Relaxed structures: Cu(001) on C-ended MoC(0001) (tungsten carbide structure)

The metal film is strained to fit the substrate, and the learned potential PET-MAD placed it. DFT then relaxed the substrate's upper half and the film's two nearest planes, with the rest of the film rigid.

The substrate's slab alone (21 C and 21 Mo atoms), relaxed in r2SCAN+rVV10:
42
Lattice="0 5.0333 0 -10.1709 -2.5166 0 0 0 24.6866" pbc="T T F"
Mo -8.718 0 5.5
Mo -5.812 0 5.5
Mo -2.906 0 5.5
Mo 0 0 5.5
Mo -7.265 2.517 5.5
Mo -4.359 2.517 5.5
Mo -1.453 2.517 5.5
C -7.265 -0.839 6.826
C -4.359 -0.839 6.826
C -8.718 1.678 6.826
C -5.812 1.678 6.826
C -2.906 1.678 6.826
C 0 1.678 6.826
C -1.453 4.194 6.826
Mo -8.718 0 8.279
Mo -5.812 0 8.279
Mo -2.906 0 8.279
Mo 0 0 8.279
Mo -7.265 2.517 8.279
Mo -4.359 2.517 8.279
Mo -1.453 2.517 8.279
C -7.264 -0.839 9.635
C -4.358 -0.839 9.635
C -8.717 1.677 9.635
C -5.811 1.677 9.635
C -2.905 1.677 9.636
C 0.001 1.677 9.635
C -1.452 4.194 9.635
Mo -8.718 0.001 11.149
Mo -5.812 0.001 11.149
Mo -2.906 0.001 11.149
Mo 0 0.001 11.149
Mo -7.265 2.517 11.149
Mo -4.359 2.517 11.149
Mo -1.453 2.518 11.149
C -7.266 -0.836 12.23
C -4.359 -0.836 12.23
C -8.719 1.68 12.23
C -5.812 1.68 12.23
C -2.907 1.68 12.23
C -0.001 1.68 12.23
C -1.454 4.197 12.23

The strained film alone (32 Cu atoms), relaxed in r2SCAN+rVV10:
32
Lattice="0 5.0333 0 -10.1709 -2.5166 0 0 0 24.6866" pbc="T T F"
Cu -9.102 -1.248 14.578
Cu -6.559 -1.248 14.578
Cu -9.102 1.268 14.578
Cu -6.559 1.268 14.578
Cu -4.016 1.268 14.578
Cu -1.474 1.268 14.578
Cu -4.016 3.785 14.578
Cu -1.474 3.785 14.578
Cu -7.83 0.01 16.298
Cu -5.288 0.01 16.298
Cu -2.745 0.01 16.298
Cu -0.202 0.01 16.298
Cu -7.83 2.527 16.298
Cu -5.288 2.527 16.298
Cu -2.745 2.527 16.298
Cu -0.202 2.527 16.298
Cu -9.101 -1.248 18.08
Cu -6.558 -1.248 18.08
Cu -9.101 1.269 18.08
Cu -6.558 1.269 18.08
Cu -4.015 1.269 18.08
Cu -1.473 1.269 18.08
Cu -4.015 3.785 18.08
Cu -1.473 3.785 18.08
Cu -7.829 0.01 19.861
Cu -5.287 0.01 19.861
Cu -2.744 0.01 19.861
Cu -0.201 0.01 19.861
Cu -7.829 2.527 19.861
Cu -5.287 2.527 19.861
Cu -2.744 2.527 19.861
Cu -0.201 2.527 19.861
